Computed properties of Zr2Nb2Cu (I4/mmm)

This crystal was derived from Zr2Nb2Pd (I4/mmm; itself a constructed crystal) by replacing Pd by Cu.

Method
Structure relaxed by r2SCAN in our DFT code. Relaxed separately: PBEsol (our DFT code).

Computing times, on virtual CPUs of a shared AMD EPYC server
Method | k-points | One run
r2SCAN (our DFT code) | 11×11×11 | 58 s on 1 CPU
PBEsol (our DFT code) | 11×11×11 | 32 s on 1 CPU
TASK (VASP) | 11×11×11 | not given
SCAN (VASP) | 11×11×11 | not given
One run is the wall time to compute the 5-atom cell from scratch, at fixed geometry with those k-points, plus any analysis of its bands, orbitals and charges, which differs between methods.

The plasma energy is the unscreened one, from the bands' slopes on the Fermi surface, which was sampled on a fine grid of its own, and not on the k-mesh. It is not the plasmon's energy, which is shifted by transitions between bands. Among metals that have been measured, Drude fits to optical data mostly come within 10% of such values for simple and noble metals. They are up to about 40% lower for transition metals and their compounds, and lower still for strongly correlated ones. The mean over directions is a root mean square, and can be far from the value in any one direction: here the values in the basal plane and along c differ by a factor of up to 1.5. The resistivity is only the part that phonons cause in a perfect, ordered crystal, by the Boltzmann equation with harmonic phonons and no thermal expansion. In tests, half of 74 compounds measured 1.1 to 2 times r2SCAN's value, or 1.2 to 2.1 times PBEsol's, in part from their defects. A quarter measured more, carbides often several times as much, and a few about a third less than was computed. With a mean free path under about 3 nm a real metal's resistivity begins to saturate. That is left out, and may be why PBEsol puts titanium's and vanadium's about 25% high. Vanadium's is 60% high in r2SCAN, which makes its coupling too strong. The mean over directions is the inverse of the mean conductivity, and is near a polycrystal's value.

Structure
Tetragonal, I4/mmm (No. 139), with a = 3.343 Å, c = 16.710 Å
Zr 4e (0, 0, 0.4031)
Nb 4e (0, 0, 0.2052)
Cu 2a (0, 0, 0)

Stability
At 0 K, r2SCAN finds no imaginary vibration in a supercell of 320 atoms.

Properties
Property | r2SCAN | PBEsol
Formation energy (eV/atom) | −0.053 | −0.060
Volume per atom (Å³) | 18.68 | 18.11
Resistivity from phonons at 300 K (mean over directions), in μΩ cm | 41.5 | 39.4
Drude plasma energy (mean over directions), in eV | 4.57 | 4.63

It has no band gap in r2SCAN, and the states at the Fermi level are mainly Zr d and Nb d.